Relaxed structures: R-3c AlF3(10-11) on P41212 TeO2(101)

4 cells of AlF3(10-11) on 2 of TeO2(101), with [1-210] along [010]; the film is strained by +2.4% and −0.4% in the plane and −1.1% along its normal. The learned potential PET-MAD placed the film on the substrate, for up to three pairs of terminations. DFT then relaxed up to 6 Å on each side of the interface, with the rest of the substrate held and the rest of the film rigid, and the same atoms of each slab alone.

The interface (40 Al, 120 F, 80 O and 40 Te atoms), relaxed in r2SCAN+rVV10:
280
Lattice="-9.5518 0 0 -4.7759 -8.9761 0 0 0 53.76" pbc="T T F"
O -10.459 -8.744 6.96
O -5.684 -8.744 6.96
Te -9.595 -1.51 7.062
Te -4.819 -1.51 7.062
O -8.831 -3.563 7.203
O -4.055 -3.563 7.203
O -10.3 -6.005 7.461
O -5.524 -6.005 7.461
Te -11.651 -7.28 7.79
Te -6.876 -7.28 7.79
O -6.179 -2.268 8.14
O -1.404 -2.268 8.14
O -8.517 -0.826 8.549
O -3.741 -0.826 8.549
Te -9.382 -4.583 8.685
Te -4.606 -4.583 8.685
O -7.988 -5.852 8.941
O -3.212 -5.852 8.941
O -11.215 -7.925 9.528
O -6.44 -7.925 9.528
O -7.931 -3.403 9.832
O -3.155 -3.403 9.832
Te -7.28 -1.658 9.823
Te -2.504 -1.658 9.823
Te -9.642 -7.581 10.972
Te -4.866 -7.581 10.972
O -8.893 -1.232 11.133
O -4.117 -1.232 11.133
O -10.198 -5.793 11.184
O -5.422 -5.793 11.184
O -10.7 -3.18 11.691
O -5.924 -3.18 11.691
Te -11.831 -4.686 11.993
Te -7.055 -4.686 11.993
O -10.784 -8.469 12.196
O -6.008 -8.469 12.196
O -13.172 -7.116 12.616
O -8.396 -7.116 12.616
Te -9.443 -1.923 12.819
Te -4.667 -1.923 12.819
O -8.319 -3.409 13.107
O -3.543 -3.409 13.107
O -7.82 -0.836 13.63
O -3.045 -0.836 13.63
O -11.283 -5.283 13.695
O -6.507 -5.283 13.695
Te -12.049 -8.02 13.83
Te -7.273 -8.02 13.83
Te -9.661 -5.024 15.026
Te -4.885 -5.024 15.026
O -13.671 -7.761 15.161
O -8.895 -7.761 15.161
O -10.208 -3.232 15.226
O -5.432 -3.232 15.226
O -5.931 -0.659 15.75
O -1.155 -0.659 15.75
Te -7.055 -2.145 16.037
Te -2.279 -2.145 16.037
O -10.784 -5.927 16.24
O -6.008 -5.927 16.24
O -8.396 -4.575 16.66
O -3.62 -4.575 16.66
Te -9.443 -8.358 16.863
Te -4.667 -8.358 16.863
O -8.319 -0.868 17.15
O -3.543 -0.868 17.15
O -12.596 -7.271 17.674
O -7.82 -7.271 17.674
O -6.507 -2.742 17.739
O -1.731 -2.742 17.739
Te -12.049 -5.479 17.874
Te -7.273 -5.479 17.874
Te -9.661 -2.483 19.07
Te -4.885 -2.483 19.07
O -8.895 -5.22 19.205
O -4.119 -5.22 19.205
O -5.432 -0.691 19.27
O -0.656 -0.691 19.27
O -10.707 -7.094 19.793
O -5.931 -7.094 19.793
Te -11.831 -8.58 20.081
Te -7.055 -8.58 20.081
O -10.784 -3.386 20.284
O -6.008 -3.386 20.284
O -8.396 -2.034 20.704
O -3.62 -2.034 20.704
Te -9.413 -5.796 20.937
Te -4.654 -5.798 20.934
O -13.095 -7.293 21.237
O -8.31 -7.295 21.216
O -7.82 -4.695 21.783
O -3.052 -4.685 21.764
O -6.596 -0.292 21.774
O -1.784 -0.255 21.779
Te -7.24 -2.905 21.904
Te -2.452 -2.905 21.893
Te -9.562 -8.957 22.967
Te -4.821 -8.862 23.081
O -4.067 -2.336 23.247
O -10.283 -7.253 23.306
O -5.506 -7.165 23.443
O -8.796 -2.432 23.354
O -5.315 -4.614 23.788
O -9.843 -4.828 23.975
O -8.166 -8.465 24.274
O -12.862 -8.422 24.356
Te -11.408 -5.88 24.386
O -5.819 -0.91 24.393
O -1.05 -0.829 24.48
Te -6.578 -5.73 24.706
O -2.675 -3.992 24.684
Te -4.356 -3.213 24.894
Te -9.191 -3.258 25.007
O -7.409 -3.934 25.155
Te -6.97 -0.062 25.729
Te -2.328 -0.003 25.73
O -10.924 -6.304 26.121
O -3.171 -1.622 26.138
O -5.465 -5.756 26.211
O -7.982 -1.614 26.21
F -9.168 -8.166 26.721
F -13.692 -7.858 26.786
F -8.359 -5.768 26.838
F -11.312 -3.654 27.005
F -5.776 -1.579 27.241
F -1.001 -1.178 27.292
Al -9.676 -6.655 27.535
Al -4.96 -6.671 27.704
Al -2.35 -2.25 27.775
Al -7.304 -2.1 27.87
F -8.687 -3.13 28.231
F -11.094 -7.574 28.305
F -6.348 -7.567 28.259
F -3.894 -3.087 28.294
F -5.234 -5.181 28.622
F -10.1 -5.23 28.654
F -7.789 -0.653 28.723
F -2.98 -0.732 28.677
F -8.695 -7.302 29.026
F -3.91 -7.214 29.099
F -6.38 -2.99 29.098
F -1.526 -2.794 29.289
Al -7.323 -8.252 29.655
Al -12.036 -8.169 29.698
Al -9.655 -3.804 29.664
Al -4.829 -3.756 29.67
F -8.186 -4.672 30.232
F -5.847 -0.188 30.248
F -1.063 -0.17 30.231
F -3.382 -4.646 30.253
F -6.797 -6.801 30.629
F -9.109 -2.303 30.626
F -4.43 -2.296 30.634
F -11.525 -6.775 30.679
F -13.001 -8.867 31.047
F -8.229 -8.914 31.049
F -5.782 -4.475 31.028
F -10.548 -4.455 31.081
Al -12.02 -5.33 31.637
Al -7.255 -5.348 31.615
Al -9.651 -0.857 31.601
Al -4.887 -0.849 31.625
F -8.704 -6.256 32.193
F -3.922 -6.248 32.196
F -6.324 -1.772 32.19
F -1.537 -1.782 32.178
F -10.125 -8.382 32.598
F -5.349 -8.382 32.598
F -7.737 -3.893 32.598
F -2.961 -3.893 32.598
F -11.096 -6.008 33.007
F -6.321 -6.008 33.007
F -8.708 -1.52 33.007
F -3.933 -1.52 33.007
Al -9.651 -6.923 33.57
Al -4.875 -6.923 33.57
Al -7.263 -2.435 33.57
Al -2.487 -2.435 33.57
F -12.981 -7.83 34.148
F -8.205 -7.83 34.148
F -10.593 -3.342 34.148
F -5.817 -3.342 34.148
F -9.181 -5.471 34.548
F -4.405 -5.471 34.548
F -6.793 -0.983 34.548
F -2.017 -0.983 34.548
F -10.592 -7.585 34.947
F -5.816 -7.585 34.947
F -8.204 -3.096 34.947
F -3.428 -3.096 34.947
Al -12.039 -8.498 35.522
Al -7.263 -8.498 35.522
Al -9.651 -4.01 35.522
Al -4.875 -4.01 35.522
F -11.1 -4.919 36.09
F -6.324 -4.919 36.09
F -8.712 -0.431 36.09
F -3.936 -0.431 36.09
F -12.513 -7.039 36.495
F -7.737 -7.039 36.495
F -10.125 -2.551 36.495
F -5.349 -2.551 36.495
F -8.708 -4.665 36.904
F -3.933 -4.665 36.904
F -6.321 -0.177 36.904
F -1.545 -0.177 36.904
Al -12.039 -5.581 37.467
Al -7.263 -5.581 37.467
Al -9.651 -1.093 37.467
Al -4.875 -1.093 37.467
F -10.593 -6.488 38.044
F -5.817 -6.488 38.044
F -8.205 -2 38.044
F -3.429 -2 38.044
F -13.957 -8.617 38.445
F -9.181 -8.617 38.445
F -11.569 -4.129 38.445
F -6.793 -4.129 38.445
F -8.204 -6.242 38.844
F -3.428 -6.242 38.844
F -5.816 -1.754 38.844
F -1.04 -1.754 38.844
Al -9.651 -7.155 39.419
Al -4.875 -7.155 39.419
Al -7.263 -2.667 39.419
Al -2.487 -2.667 39.419
F -11.1 -8.065 39.987
F -6.324 -8.065 39.987
F -8.712 -3.576 39.987
F -3.936 -3.576 39.987
F -10.125 -5.697 40.392
F -5.349 -5.697 40.392
F -7.737 -1.209 40.392
F -2.961 -1.209 40.392
F -13.484 -7.811 40.802
F -8.708 -7.811 40.802
F -11.096 -3.323 40.802
F -6.321 -3.323 40.802
Al -12.011 -8.735 41.37
Al -7.297 -8.748 41.37
Al -9.685 -4.26 41.37
Al -4.847 -4.247 41.37
F -8.204 -5.184 41.808
F -1.04 -0.696 41.808
F -3.471 -5.149 42.183
F -5.859 -0.661 42.183
F -11.6 -7.295 42.37
F -6.757 -7.284 42.365
F -9.145 -2.796 42.365
F -4.437 -2.807 42.37
F -5.868 -4.85 42.68
F -8.256 -0.362 42.68
F -10.593 -4.944 42.781
F -3.429 -0.456 42.781
Al -7.268 -5.754 43.187
Al -9.656 -1.266 43.187
Al -12.031 -5.987 43.531
Al -4.867 -1.5 43.531
F -8.654 -6.67 43.822
F -1.49 -2.182 43.822
F -5.499 -8.821 44.104
F -7.888 -4.333 44.104
F -3.932 -6.802 44.243
F -6.32 -2.314 44.243
F -10.88 -6.754 44.702
F -6.288 -6.053 44.678
F -2.646 -4.577 44.678
F -3.716 -2.266 44.702
F -8.676 -1.565 44.678
F -5.034 -0.089 44.678
Al -5.654 -7.557 45.245
Al -9.256 -7.507 45.242
Al -8.041 -3.069 45.245
Al -2.092 -3.019 45.242
F -7.437 -8.044 45.456
F -9.825 -3.556 45.456
F -4.94 -7.74 46.699
F -7.328 -3.252 46.699
F -9.377 -6.968 46.794
F -2.213 -2.48 46.794

The strained slab of R-3c AlF3(10-11) alone (40 Al and 120 F atoms), relaxed in r2SCAN+rVV10:
160
Lattice="-9.5518 0 0 -4.7759 -8.9761 0 0 0 33.6" pbc="T T F"
F -9.569 -7.253 6.586
F -4.503 -6.699 6.596
F -2.389 -2.773 6.594
F -6.935 -2.19 6.576
F -7.981 -5.605 7.871
F -0.806 -1.12 7.874
Al -9.411 -6.52 8.047
Al -2.239 -2.031 8.049
Al -5.04 -6.669 8.115
Al -7.435 -2.172 8.107
F -6.391 -7.61 8.546
F -11.026 -7.471 8.6
F -8.772 -3.127 8.554
F -3.851 -2.985 8.596
F -5.277 -5.11 8.804
F -7.662 -0.617 8.805
F -10.221 -5.159 8.909
F -3.058 -0.674 8.905
F -6.292 -2.824 9.246
F -3.913 -7.311 9.273
F -8.752 -7.404 9.461
F -1.592 -2.914 9.469
Al -11.967 -8.184 9.882
Al -4.8 -3.695 9.874
Al -7.303 -8.287 9.958
Al -9.691 -3.797 9.962
F -8.239 -4.689 10.515
F -3.437 -4.694 10.503
F -5.829 -0.206 10.509
F -1.073 -0.195 10.518
F -11.586 -6.795 10.943
F -6.773 -6.804 10.893
F -9.161 -2.315 10.897
F -4.422 -2.304 10.938
F -12.995 -8.921 11.21
F -5.842 -4.43 11.193
F -8.196 -8.956 11.355
F -10.584 -4.462 11.36
Al -12.051 -5.344 11.899
Al -7.256 -5.346 11.869
Al -9.642 -0.857 11.87
Al -4.887 -0.856 11.899
F -8.7 -6.267 12.455
F -3.947 -6.255 12.457
F -6.333 -1.768 12.457
F -1.535 -1.777 12.456
F -10.126 -8.384 12.861
F -5.35 -8.384 12.861
F -7.738 -3.896 12.861
F -2.962 -3.896 12.861
F -11.097 -6.01 13.271
F -6.321 -6.01 13.271
F -8.709 -1.522 13.271
F -3.933 -1.522 13.271
Al -9.652 -6.926 13.833
Al -4.876 -6.926 13.833
Al -7.264 -2.438 13.833
Al -2.488 -2.438 13.833
F -12.982 -7.832 14.411
F -8.206 -7.832 14.411
F -10.593 -3.344 14.411
F -5.818 -3.344 14.411
F -9.182 -5.474 14.811
F -4.406 -5.474 14.811
F -6.794 -0.986 14.811
F -2.018 -0.986 14.811
F -10.592 -7.587 15.21
F -5.817 -7.587 15.21
F -8.205 -3.099 15.21
F -3.429 -3.099 15.21
Al -12.039 -8.5 15.785
Al -7.263 -8.5 15.785
Al -9.651 -4.012 15.785
Al -4.875 -4.012 15.785
F -11.1 -4.921 16.353
F -6.324 -4.921 16.353
F -8.713 -0.433 16.353
F -3.937 -0.433 16.353
F -12.514 -7.042 16.758
F -7.738 -7.042 16.758
F -10.126 -2.554 16.758
F -5.35 -2.554 16.758
F -8.709 -4.668 17.168
F -3.933 -4.668 17.168
F -6.321 -0.18 17.168
F -1.545 -0.18 17.168
Al -12.04 -5.584 17.73
Al -7.264 -5.584 17.73
Al -9.652 -1.096 17.73
Al -4.876 -1.096 17.73
F -10.593 -6.49 18.308
F -5.818 -6.49 18.308
F -8.206 -2.002 18.308
F -3.43 -2.002 18.308
F -13.958 -8.619 18.708
F -9.182 -8.619 18.708
F -11.57 -4.131 18.708
F -6.794 -4.131 18.708
F -8.205 -6.245 19.107
F -3.429 -6.245 19.107
F -5.817 -1.757 19.107
F -1.041 -1.757 19.107
Al -9.651 -7.158 19.682
Al -4.875 -7.158 19.682
Al -7.263 -2.67 19.682
Al -2.487 -2.67 19.682
F -11.1 -8.067 20.25
F -6.324 -8.067 20.25
F -8.712 -3.579 20.25
F -3.937 -3.579 20.25
F -10.126 -5.7 20.655
F -5.35 -5.7 20.655
F -7.738 -1.212 20.655
F -2.962 -1.212 20.655
F -13.485 -7.814 21.065
F -8.709 -7.814 21.065
F -11.097 -3.326 21.065
F -6.321 -3.326 21.065
Al -7.298 -8.751 21.633
Al -12.012 -8.738 21.633
Al -9.685 -4.263 21.633
Al -4.848 -4.25 21.633
F -8.205 -5.187 22.071
F -1.041 -0.699 22.071
F -3.472 -5.151 22.446
F -5.86 -0.663 22.446
F -11.601 -7.298 22.634
F -6.757 -7.287 22.628
F -9.145 -2.799 22.628
F -4.437 -2.81 22.634
F -5.869 -4.853 22.943
F -8.257 -0.365 22.943
F -10.594 -4.946 23.044
F -3.43 -0.458 23.044
Al -7.269 -5.757 23.45
Al -9.657 -1.269 23.45
Al -12.032 -5.99 23.794
Al -4.868 -1.502 23.794
F -8.655 -6.672 24.085
F -1.491 -2.184 24.085
F -5.5 -8.824 24.367
F -7.888 -4.336 24.367
F -3.933 -6.805 24.506
F -6.321 -2.317 24.506
F -6.289 -6.056 24.941
F -2.647 -4.58 24.941
F -8.677 -1.567 24.941
F -5.035 -0.092 24.941
F -10.88 -6.757 24.965
F -3.717 -2.269 24.965
Al -5.654 -7.56 25.508
Al -9.257 -7.51 25.505
Al -8.042 -3.072 25.508
Al -2.093 -3.022 25.505
F -7.438 -8.047 25.719
F -9.826 -3.559 25.719
F -4.94 -7.743 26.962
F -7.328 -3.255 26.962
F -9.377 -6.971 27.057
F -2.214 -2.483 27.057
